Relaxed surfaces of ZnMoN2 (P63mc)

Miller indices refer to the conventional cell with roughly a = 2.9 Å, c = 11.4 Å. A slab's termination, or an adsorbate's site, needn't be the most stable one. Unless it was free, the lattice is the bulk crystal's, which may come from another functional.

A (0001) slab (2 Mo, 4 N and 2 Zn atoms), relaxed in r2SCAN with the first 3 atoms held:
8
Lattice="2.9152 0 0 -1.4576 2.5246 0 0 0 24.7055" pbc="T T F"
Zn 0 1.683 11.711
N 1.458 0.842 12.995
Mo 0 1.683 14.328
N 0 1.683 7.511
Mo 1.458 0.842 8.563
N 0 1.683 9.841
N 1.458 0.842 15.51
Zn 1.458 0.842 17.472

A (10-10) slab (10 Mo, 20 N and 10 Zn atoms), relaxed in r2SCAN with the first 16 atoms held:
40
Lattice="2.9152 0 0 0 11.4091 0 0 0 25.5201" pbc="T T F"
N 1.458 1.284 10.656
N 1.458 3.828 10.656
Zn 1.458 5.705 10.656
Mo 1.458 8.321 10.656
Zn 1.458 0 12.339
Mo 1.458 2.617 12.339
N 1.458 6.988 12.339
N 1.458 9.533 12.339
N 0 1.284 13.181
N 0 3.828 13.181
Zn 0 5.705 13.181
Mo 0 8.321 13.181
Zn 0 0 14.864
Mo 0 2.617 14.864
N 0 6.988 14.864
N 0 9.533 14.864
Zn 1.458 11.216 6.817
N 1.458 9.412 7.333
Mo 1.458 2.406 7.392
N 1.458 6.893 7.437
Zn 0 5.598 7.754
N 0 3.689 7.987
Mo 0 8.255 8.086
N 0 1.2 8.176
Zn 0 11.352 9.698
Mo 0 2.623 9.821
N 0 9.482 9.794
N 0 7.019 9.866
N 1.458 1.314 15.654
N 1.458 3.778 15.726
Mo 1.458 8.327 15.699
Zn 1.458 5.647 15.823
N 1.458 6.904 17.344
Mo 1.458 2.551 17.434
N 1.458 9.394 17.533
Zn 1.458 11.303 17.766
N 0 1.189 18.083
Mo 0 8.111 18.129
N 0 3.707 18.187
Zn 0 5.511 18.703

A (0001) slab (2 Mo, 4 N and 2 Zn atoms), relaxed in r2SCAN with the first 4 atoms held:
8
Lattice="2.9152 0 0 -1.4576 2.5246 0 0 0 24.1126" pbc="T T F"
Mo 1.458 0.842 9.907
N 0 1.683 11.118
Zn 0 1.683 12.995
N 1.458 0.842 14.278
Zn 1.458 0.842 7.189
N 0 1.683 8.634
Mo 0 1.683 15.671
N 1.458 0.842 16.738

A (10-13) slab (20 Mo, 40 N and 20 Zn atoms), relaxed in r2SCAN with the first 28 atoms held:
80
Lattice="5.8304 0 0 1.4576 13.6942 0 0 0 25.0968" pbc="T T F"
Zn 1.458 9.04 10.782
Zn 4.373 9.04 10.782
N 1.458 13.16 11.497
N 4.373 13.16 11.497
N 2.915 6.08 11.847
N 5.83 6.08 11.847
Mo 1.458 4.606 11.879
Mo 4.373 4.606 11.879
N 2.915 9.644 12.193
N 5.83 9.644 12.193
Mo 1.458 11.22 12.229
Mo 4.373 11.22 12.229
Zn 2.915 1.029 12.535
Zn 5.83 1.029 12.535
N 1.458 2.564 12.543
N 4.373 2.564 12.543
Zn 2.915 7.643 12.885
Zn 5.83 7.643 12.885
N 2.915 11.764 13.6
N 5.83 11.764 13.6
Mo 2.915 3.209 13.982
Mo 5.83 3.209 13.982
N 1.458 4.684 13.951
N 4.373 4.684 13.951
N 1.458 8.247 14.296
N 4.373 8.247 14.296
Mo 2.915 9.824 14.332
Mo 5.83 9.824 14.332
N 5.83 2.059 7.305
N 2.917 8.808 7.657
N 5.826 8.825 7.687
Zn 5.83 3.959 7.79
Mo 1.446 7.497 7.911
Mo 4.383 7.491 7.908
Zn 2.914 3.779 7.963
N 2.95 12.645 7.995
N 5.795 12.649 7.999
Mo 5.83 0.457 8.135
Zn 2.937 10.674 8.145
Mo 2.916 0.356 8.181
N 4.386 5.446 8.249
N 1.444 5.452 8.249
Zn 5.812 10.676 8.218
N 1.461 0.855 9.522
N 4.369 0.859 9.522
Mo 2.915 5.934 9.758
Mo 5.83 5.936 9.765
N 1.456 7.44 9.828
N 4.374 7.439 9.827
N 1.455 11.049 10.071
N 4.375 11.047 10.072
Mo 2.908 12.582 10.14
Mo 5.838 12.589 10.145
Zn 1.467 2.545 10.296
Zn 4.364 2.548 10.297
N 5.831 3.962 10.442
N 2.915 3.981 10.464
N 2.915 1.164 14.581
N 5.83 1.166 14.582
Zn 2.915 13.275 14.626
Zn 5.831 13.275 14.627
Zn 1.437 6.3 14.904
Zn 4.393 6.3 14.903
N 1.445 10.375 15.728
N 4.386 10.378 15.728
Mo 1.456 1.665 16
Mo 4.374 1.664 16.003
N 2.916 3.088 16.24
N 5.829 3.147 16.224
N 2.915 6.7 16.224
Mo 1.528 8.439 16.44
Mo 4.302 8.44 16.44
N 5.83 6.938 16.536
Zn 1.456 12.149 16.626
Zn 4.374 12.153 16.631
Zn 2.917 4.889 16.727
Zn 5.828 4.991 16.739
N 2.913 13.496 16.681
N 5.833 13.498 16.69
N 2.916 8.863 17.644

A (10-13) slab (20 Mo, 40 N and 20 Zn atoms), relaxed in r2SCAN with the first 28 atoms held:
80
Lattice="5.8304 0 0 1.4576 13.6942 0 0 0 25.0968" pbc="T T F"
Zn 1.458 9.04 10.782
Zn 4.373 9.04 10.782
N 1.458 13.16 11.497
N 4.373 13.16 11.497
N 2.915 6.08 11.847
N 5.83 6.08 11.847
Mo 1.458 4.606 11.879
Mo 4.373 4.606 11.879
N 2.915 9.644 12.193
N 5.83 9.644 12.193
Mo 1.458 11.22 12.229
Mo 4.373 11.22 12.229
Zn 2.915 1.029 12.535
Zn 5.83 1.029 12.535
N 1.458 2.564 12.543
N 4.373 2.564 12.543
Zn 2.915 7.643 12.885
Zn 5.83 7.643 12.885
N 2.915 11.764 13.6
N 5.83 11.764 13.6
Mo 2.915 3.209 13.982
Mo 5.83 3.209 13.982
N 1.458 4.684 13.951
N 4.373 4.684 13.951
N 1.458 8.247 14.296
N 4.373 8.247 14.296
Mo 2.915 9.824 14.332
Mo 5.83 9.824 14.332
N 5.83 2.058 7.298
N 2.92 8.79 7.606
N 5.829 8.839 7.735
Zn 5.825 3.958 7.786
Mo 1.436 7.499 7.901
Mo 4.398 7.494 7.899
Zn 2.91 3.795 7.962
N 2.948 12.636 7.986
N 5.794 12.648 7.998
Mo 5.829 0.458 8.131
Zn 2.941 10.671 8.056
Mo 2.918 0.347 8.183
N 1.443 5.456 8.249
N 4.389 5.451 8.25
Zn 5.814 10.675 8.292
N 1.46 0.85 9.518
N 4.37 0.863 9.52
Mo 2.916 5.94 9.755
Mo 5.831 5.935 9.766
N 1.455 7.442 9.823
N 4.377 7.441 9.822
N 1.451 11.05 10.075
N 4.378 11.047 10.075
Mo 2.907 12.575 10.136
Mo 5.838 12.597 10.15
Zn 1.468 2.544 10.288
Zn 4.362 2.553 10.291
N 5.832 3.962 10.444
N 2.914 3.987 10.463
N 2.915 1.167 14.585
N 5.83 1.169 14.582
Zn 2.918 13.272 14.629
Zn 5.829 13.276 14.626
Zn 1.441 6.302 14.901
Zn 4.392 6.301 14.903
N 1.444 10.377 15.727
N 4.387 10.379 15.727
Mo 1.45 1.664 16.002
Mo 4.381 1.661 16.002
N 2.913 3.081 16.245
N 5.833 3.147 16.225
N 2.915 6.695 16.225
Mo 1.527 8.439 16.44
Mo 4.302 8.439 16.441
N 5.83 6.942 16.541
Zn 1.455 12.147 16.629
Zn 4.376 12.149 16.632
Zn 2.913 4.883 16.721
Zn 5.833 4.994 16.733
N 2.915 13.483 16.678
N 5.832 13.506 16.694
N 2.915 8.864 17.644

A (10-12) slab (10 Mo, 20 N and 10 Zn atoms), relaxed in r2SCAN with the first 16 atoms held:
40
Lattice="2.9152 0 0 0 12.4765 0 0 0 25.8337" pbc="T T F"
Zn 1.458 10.092 10.848
N 1.458 1.798 10.858
N 0 5.028 11.368
Zn 1.458 3.514 11.618
Mo 1.458 0.009 11.907
N 0 10.926 12.137
N 0 7.355 12.397
Mo 1.458 5.907 12.677
N 0 0.776 13.167
Zn 0 9.071 13.157
N 1.458 4.006 13.676
Zn 0 2.492 13.926
Mo 0 11.464 14.216
N 1.458 9.904 14.446
N 1.458 6.333 14.706
Mo 0 4.885 14.986
Mo 1.458 1.906 7.367
N 0 0.528 7.529
N 0 9.298 7.819
Zn 0 11.167 8.114
Mo 1.458 8.051 8.269
N 0 2.848 8.441
Zn 0 4.675 8.96
N 1.458 6.113 8.986
Mo 0 1.014 9.617
N 1.458 11.961 9.836
N 1.458 8.36 10.177
Mo 0 6.879 10.393
Zn 1.458 8.109 15.407
N 1.458 12.194 15.453
N 0 2.963 15.915
Zn 1.458 1.386 16.242
Mo 1.458 10.486 16.627
N 0 8.834 16.75
Mo 1.458 3.701 17.226
N 0 5.176 17.218
Zn 0 7.052 17.417
N 0 11.337 17.735
N 1.458 2.035 18.24
Zn 0 0.686 18.402

A (10-15) slab (14 Mo, 28 N and 14 Zn atoms), relaxed in r2SCAN with the first 22 atoms held:
56
Lattice="2.9152 0 0 1.4576 17.0151 0 0 0 26.324" pbc="T T F"
Mo 1.458 6.204 10.818
Zn 1.458 10.772 10.852
N 2.915 16.46 10.871
N 1.458 4.061 10.958
Mo 2.915 14.399 11.101
N 2.915 7.641 11.153
Zn 1.458 0.703 12.263
N 2.915 11.008 12.369
Mo 2.915 4.331 12.511
Zn 2.915 8.899 12.545
N 1.458 14.587 12.563
N 2.915 2.188 12.651
N 1.458 5.768 12.846
Mo 1.458 12.526 12.793
Zn 1.458 15.845 13.956
N 1.458 9.135 14.061
Mo 1.458 2.458 14.204
Zn 1.458 7.026 14.238
N 1.458 0.315 14.344
N 2.915 12.714 14.256
N 2.915 3.895 14.538
Mo 2.915 10.653 14.486
Zn 2.915 15.581 6.983
N 1.458 16.945 7.266
N 1.458 3.077 7.546
N 1.458 8.069 7.61
Mo 1.458 9.966 7.7
N 2.915 11.285 7.824
Mo 1.458 1.355 7.878
Zn 1.458 4.756 8.448
Zn 2.916 12.888 8.867
N 2.915 14.851 8.97
Mo 2.915 8.037 9.089
N 2.915 1.331 9.327
N 2.915 5.95 9.262
Mo 1.458 16.278 9.436
N 1.458 9.476 9.561
Zn 2.915 2.724 10.526
N 1.458 12.898 10.663
N 2.915 7.276 15.748
Mo 2.916 0.596 15.897
Zn 2.916 5.193 15.863
N 1.458 10.846 15.933
Zn 2.898 13.642 15.869
N 1.457 15.442 15.947
Mo 1.457 8.824 16.178
N 1.458 2.015 16.266
Zn 1.458 3.511 17.355
Mo 2.916 15.751 17.448
N 1.458 5.405 17.518
Mo 2.915 6.944 17.721
N 2.915 8.904 17.703
N 2.909 13.858 17.862
N 1.457 16.956 17.903
Zn 1.45 12.631 18.305
Zn 2.907 10.663 18.442

A (20-25) slab (20 Mo, 40 N and 20 Zn atoms), relaxed in r2SCAN with the first 27 atoms held:
80
Lattice="2.9152 0 0 1.4576 26.0771 0 0 0 25.6475" pbc="T T F"
N 1.458 1.313 10.822
Mo 2.915 6.467 10.788
Zn 1.458 9.576 11.546
N 2.915 4.485 11.615
Zn 1.458 2.955 11.73
N 1.458 20.361 11.742
Mo 2.915 25.515 11.708
N 1.458 23.941 11.799
N 1.458 13.74 11.926
Mo 2.915 18.894 11.892
N 2.915 16.913 12.72
Zn 1.458 22.003 12.651
N 2.915 6.712 12.847
Mo 1.458 11.866 12.813
Zn 1.458 15.382 12.835
N 2.915 10.292 12.904
N 2.915 0.091 13.031
Mo 1.458 5.245 12.997
N 1.458 3.263 13.824
Zn 2.915 8.354 13.755
Zn 2.915 1.733 13.939
Mo 1.458 24.293 13.917
N 2.915 19.139 13.951
N 2.915 22.719 14.008
N 2.915 12.518 14.135
Mo 1.458 17.672 14.101
Zn 2.915 20.781 14.86
N 1.458 22.699 7.336
N 2.915 0.372 7.388
Mo 1.458 1.763 7.361
N 1.458 16.024 7.638
Mo 2.915 21.41 7.688
Zn 1.458 24.554 7.72
Zn 1.458 17.911 7.939
N 2.915 19.403 8.212
N 2.915 9.173 8.448
N 2.915 13.012 8.432
N 2.915 2.605 8.518
Mo 1.458 14.473 8.536
Mo 1.458 7.875 8.79
Zn 2.915 11.073 8.781
Zn 2.915 4.394 9.185
N 1.458 5.853 9.313
Mo 2.915 0.657 9.513
N 2.915 21.569 9.609
N 2.915 25.203 9.586
Mo 1.458 20.052 9.687
N 2.915 14.981 9.889
Zn 2.915 23.309 10.353
Zn 2.915 16.709 10.532
N 1.458 18.149 10.523
Mo 2.915 13.057 10.632
N 1.458 7.94 10.716
N 1.458 11.525 10.682
N 1.458 15.69 14.869
Mo 2.915 10.697 15.025
Zn 2.915 14.119 15.016
N 1.458 5.451 15.117
N 1.458 9.133 15.051
Mo 2.915 3.998 15.225
N 2.915 24.888 15.216
N 2.915 1.968 15.948
Zn 1.458 0.374 16.163
Mo 2.915 16.295 16.244
N 1.458 21.42 16.214
Mo 2.915 23.08 16.224
N 1.458 11.31 16.447
N 1.458 17.755 16.377
Zn 1.458 6.663 16.609
Zn 1.458 19.599 16.768
Mo 1.458 9.347 16.98
Zn 1.458 13.165 17.116
N 2.915 14.504 17.075
Mo 1.458 2.59 17.308
N 2.915 7.96 17.264
N 2.915 4 17.386
N 1.458 23.819 17.407
N 1.458 0.837 18.186
Zn 1.458 25.567 18.246
Zn 2.915 5.505 18.743

A (10-15) slab (42 Mo, 84 N and 42 Zn atoms), relaxed in r2SCAN with the first 66 atoms held:
168
Lattice="8.7456 0 0 1.4576 17.0151 0 0 0 26.324" pbc="T T F"
Mo 1.458 6.204 10.818
Mo 4.373 6.204 10.818
Mo 7.288 6.204 10.818
Zn 1.458 10.772 10.852
Zn 4.373 10.772 10.852
Zn 7.288 10.772 10.852
N 2.915 16.46 10.871
N 5.83 16.46 10.871
N 8.746 16.46 10.871
N 1.458 4.061 10.958
N 4.373 4.061 10.958
N 7.288 4.061 10.958
Mo 2.915 14.399 11.101
Mo 5.83 14.399 11.101
Mo 8.746 14.399 11.101
N 2.915 7.641 11.153
N 5.83 7.641 11.153
N 8.746 7.641 11.153
Zn 1.458 0.703 12.263
Zn 4.373 0.703 12.263
Zn 7.288 0.703 12.263
N 2.915 11.008 12.369
N 5.83 11.008 12.369
N 8.746 11.008 12.369
Mo 2.915 4.331 12.511
Mo 5.83 4.331 12.511
Mo 8.746 4.331 12.511
Zn 2.915 8.899 12.545
Zn 5.83 8.899 12.545
Zn 8.746 8.899 12.545
N 1.458 14.587 12.563
N 4.373 14.587 12.563
N 7.288 14.587 12.563
N 2.915 2.188 12.651
N 5.83 2.188 12.651
N 8.746 2.188 12.651
N 1.458 5.768 12.846
N 4.373 5.768 12.846
N 7.288 5.768 12.846
Mo 1.458 12.526 12.793
Mo 4.373 12.526 12.793
Mo 7.288 12.526 12.793
Zn 1.458 15.845 13.956
Zn 4.373 15.845 13.956
Zn 7.288 15.845 13.956
N 1.458 9.135 14.061
N 4.373 9.135 14.061
N 7.288 9.135 14.061
Mo 1.458 2.458 14.204
Mo 4.373 2.458 14.204
Mo 7.288 2.458 14.204
Zn 1.458 7.026 14.238
Zn 4.373 7.026 14.238
Zn 7.288 7.026 14.238
N 1.458 0.315 14.344
N 4.373 0.315 14.344
N 7.288 0.315 14.344
N 2.915 12.714 14.256
N 5.83 12.714 14.256
N 8.746 12.714 14.256
N 2.915 3.895 14.538
N 5.83 3.895 14.538
N 8.746 3.895 14.538
Mo 2.915 10.653 14.486
Mo 5.83 10.653 14.486
Mo 8.746 10.653 14.486
Zn 2.911 15.576 6.984
Zn 5.83 15.58 6.99
Zn 8.75 15.575 6.984
N 1.458 16.945 7.272
N 4.371 16.94 7.271
N 7.29 16.939 7.271
N 1.457 3.079 7.566
N 4.369 3.075 7.553
N 7.292 3.075 7.553
N 4.393 8.038 7.614
N 7.268 8.039 7.614
N 1.458 8.201 7.582
Mo 4.443 9.925 7.669
Mo 7.217 9.925 7.67
Mo 1.458 10.145 7.742
N 2.968 11.289 7.755
N 8.693 11.289 7.754
Mo 1.457 1.354 7.884
Mo 4.373 1.353 7.881
Mo 7.288 1.352 7.881
N 5.83 11.295 7.904
Zn 1.457 4.75 8.477
Zn 4.374 4.751 8.461
Zn 7.286 4.751 8.461
Zn 2.944 12.87 8.884
Zn 5.831 12.888 8.913
Zn 8.716 12.869 8.886
N 2.917 14.843 8.964
N 8.744 14.843 8.964
N 5.83 14.851 8.966
Mo 2.906 8.05 9.073
Mo 5.83 8.02 9.106
Mo 8.755 8.05 9.073
N 2.916 1.33 9.33
N 5.83 1.331 9.329
N 8.745 1.329 9.331
N 5.83 5.939 9.264
N 2.912 5.971 9.264
N 8.749 5.971 9.263
Mo 1.458 16.273 9.434
Mo 4.372 16.277 9.436
Mo 7.289 16.277 9.436
N 1.458 9.502 9.563
N 4.371 9.461 9.555
N 7.29 9.461 9.555
Zn 2.916 2.714 10.541
Zn 5.831 2.718 10.537
Zn 8.744 2.713 10.541
N 1.458 12.896 10.651
N 4.368 12.896 10.661
N 7.293 12.896 10.66
N 2.906 7.304 15.676
N 5.83 7.336 15.69
N 8.755 7.304 15.675
Mo 2.911 0.611 15.845
Zn 8.728 13.763 15.824
Mo 5.827 0.645 15.918
Mo 8.753 0.584 15.852
N 1.459 10.827 15.923
N 4.37 10.857 15.93
N 7.29 10.858 15.929
Zn 2.859 13.605 15.89
Zn 5.843 13.558 15.909
N 4.365 15.485 15.95
N 1.474 15.456 15.982
N 7.285 15.492 15.983
Zn 5.829 4.872 16.104
N 1.453 2.01 16.216
Mo 1.458 8.804 16.163
Mo 4.38 8.829 16.159
Mo 7.28 8.829 16.159
N 7.334 2.046 16.262
N 4.336 2.053 16.256
Zn 3.386 3.984 16.473
Zn 8.263 3.965 16.479
N 4.366 5.519 17.352
N 7.295 5.514 17.352
Mo 2.983 15.741 17.42
Mo 5.748 15.75 17.435
Mo 8.749 15.819 17.506
Mo 2.923 6.829 17.574
Mo 8.736 6.826 17.571
Mo 5.83 6.953 17.622
N 2.926 8.807 17.694
N 8.734 8.802 17.696
N 5.83 8.913 17.684
N 0.027 0.07 17.944
N 2.914 0.121 17.946
N 2.902 13.868 17.878
N 5.811 13.857 17.862
N 8.743 13.905 17.862
N 7.282 16.896 17.985
Zn 2.936 2.11 18.126
Zn 8.768 2.079 18.122
Zn 7.317 12.62 18.227
Zn 1.423 12.617 18.277
Zn 4.349 12.621 18.338
Zn 2.887 10.597 18.392
Zn 8.751 10.589 18.391
Zn 5.841 10.664 18.418
Zn 1.449 4.044 18.57
N 1.457 5.995 18.592
